Relaxed structures: P42/mbc PdSe(001) on P4/nmm CaHBr(001)

1 cell of PdSe(001) on 9 of CaHBr(001), with [010] along [100]; the film is strained by −1.1% and −1.1% in the plane and +1.6% along its normal. The learned potential PET-MAD placed the film on the substrate, for up to three pairs of terminations. DFT then relaxed up to 6 Å on each side of the interface, with the rest of the substrate held and the rest of the film rigid, and the same atoms of each slab alone.

The strained slab of P42/mbc PdSe(001) alone (84 Pd and 84 Se atoms), relaxed in r2SCAN+rVV10:
168
Lattice="11.5215 0 0 0 11.5215 0 0 0 38.4" pbc="T T F"
Pd 4.019 8.033 7.131
Pd 7.989 4.705 7.276
Pd 7.406 1.966 7.484
Pd 10.732 5.164 8.077
Se 9.643 9.709 8.094
Se 0.21 0.479 8.226
Se 1.106 3.561 8.166
Se 5.946 3.773 8.184
Se 8.751 6.805 8.158
Pd 3.495 3.637 8.325
Se 2.916 9.841 8.25
Se 9.42 3.052 8.4
Se 6.005 8.821 8.396
Se 3.598 1.168 8.521
Se 3.846 6.061 8.478
Pd 0.516 9.6 8.488
Se 0.565 7.141 8.565
Pd 6.323 6.402 8.714
Se 6.899 11.501 8.684
Pd 9.346 0.463 8.84
Pd 8.083 9.322 9.975
Pd 1.699 1.021 10.089
Pd 7.559 3.527 10.08
Pd 11.276 3.411 10.185
Pd 2.312 6.734 10.209
Pd 10.185 6.916 10.189
Pd 4.396 9.421 10.175
Pd 5.306 0.791 10.287
Se 3.5 1.487 11.749
Se 9.357 3.173 11.727
Se 6.259 8.944 11.688
Pd 6.27 6.509 11.847
Se 0.487 7.267 11.772
Se 0.202 0.588 11.928
Pd 9.296 0.738 11.881
Se 6.039 4.077 11.879
Pd 0.472 9.69 11.905
Se 9.553 9.825 11.893
Pd 3.6 3.897 11.957
Se 3.852 6.31 11.98
Se 1.176 3.947 12.137
Se 8.682 6.481 12.103
Se 2.905 9.696 12.119
Se 6.87 0.727 12.156
Pd 0.743 2.136 13.712
Pd 6.504 2.562 13.71
Pd 9.167 4.681 13.71
Pd 0.612 5.745 13.71
Pd 3.282 7.865 13.711
Pd 9.027 8.284 13.708
Pd 6.365 10.467 13.711
Pd 3.413 11.474 13.711
Se 6.898 0.741 15.31
Se 1.141 3.959 15.308
Se 8.632 6.464 15.31
Se 2.873 9.686 15.311
Se 0.253 0.566 15.48
Pd 9.341 0.77 15.481
Pd 3.564 3.905 15.501
Se 5.997 4.083 15.507
Se 3.775 6.338 15.506
Pd 6.209 6.512 15.507
Pd 0.432 9.653 15.483
Se 9.523 9.858 15.477
Se 3.6 1.463 15.678
Se 9.393 3.195 15.678
Se 0.382 7.232 15.679
Se 6.179 8.959 15.678
Pd 5.39 0.935 17.277
Pd 1.774 1.067 17.278
Pd 7.571 3.596 17.278
Pd 11.174 3.736 17.277
Pd 10.122 6.69 17.279
Pd 2.207 6.845 17.276
Pd 8 9.363 17.276
Pd 4.386 9.499 17.276
Se 3.6 1.465 18.88
Se 9.392 3.197 18.877
Se 0.385 7.232 18.879
Se 6.179 8.96 18.873
Se 3.772 6.34 19.05
Pd 6.206 6.518 19.048
Se 0.253 0.567 19.074
Pd 9.344 0.774 19.074
Pd 3.564 3.908 19.057
Se 5.998 4.086 19.052
Pd 0.433 9.657 19.071
Se 9.523 9.859 19.074
Se 6.899 0.739 19.246
Se 1.14 3.959 19.247
Se 8.63 6.462 19.245
Se 2.876 9.685 19.245
Pd 0.743 2.136 20.848
Pd 6.504 2.562 20.846
Pd 9.167 4.681 20.846
Pd 0.612 5.745 20.847
Pd 3.282 7.865 20.848
Pd 9.027 8.284 20.845
Pd 6.365 10.467 20.847
Pd 3.413 11.474 20.848
Se 6.898 0.741 22.446
Se 1.141 3.959 22.445
Se 8.632 6.464 22.447
Se 2.873 9.686 22.448
Se 0.253 0.566 22.617
Pd 9.341 0.77 22.618
Pd 3.564 3.905 22.637
Se 5.997 4.083 22.644
Se 3.775 6.338 22.642
Pd 6.209 6.512 22.643
Pd 0.432 9.653 22.619
Se 9.523 9.858 22.613
Se 3.6 1.463 22.814
Se 9.393 3.195 22.815
Se 0.382 7.232 22.815
Se 6.179 8.959 22.814
Pd 5.39 0.935 24.413
Pd 1.774 1.067 24.415
Pd 7.571 3.596 24.415
Pd 11.174 3.736 24.414
Pd 10.122 6.69 24.415
Pd 2.207 6.845 24.412
Pd 8 9.363 24.412
Pd 4.386 9.499 24.412
Se 3.606 1.509 25.967
Se 9.391 3.201 26.006
Se 0.385 7.227 26.007
Se 6.171 8.92 25.961
Se 0.245 0.562 26.218
Pd 9.342 0.772 26.186
Pd 3.57 3.915 26.205
Se 6.01 4.09 26.184
Se 3.765 6.34 26.18
Pd 6.202 6.516 26.201
Pd 0.428 9.659 26.185
Se 9.526 9.865 26.224
Se 6.904 0.707 26.326
Se 2.868 9.73 26.322
Se 1.135 3.912 26.406
Se 8.638 6.511 26.407
Pd 3.382 0.062 27.889
Pd 6.519 2.534 27.939
Pd 3.248 7.9 27.93
Pd 6.387 10.368 27.883
Pd 0.73 2.08 28.04
Pd 9.184 4.696 27.968
Pd 0.585 5.727 27.966
Pd 9.04 8.34 28.044
Se 6.977 0.622 29.453
Se 2.792 9.8 29.453
Pd 3.479 3.873 29.612
Se 1.051 3.961 29.615
Se 8.721 6.457 29.618
Pd 6.292 6.557 29.617
Pd 9.406 0.804 29.696
Se 5.935 4.139 29.73
Se 3.831 6.295 29.719
Pd 0.358 9.618 29.683
Se 0.289 0.563 29.931
Se 3.372 1.489 29.904
Se 9.636 3.263 29.926
Se 0.123 7.157 29.917
Se 6.416 8.94 29.897
Se 9.479 9.86 29.94
Pd 7.482 2.622 30.715
Pd 2.276 7.796 30.716
Pd 5.29 0.717 31.085
Pd 4.487 9.668 31.082
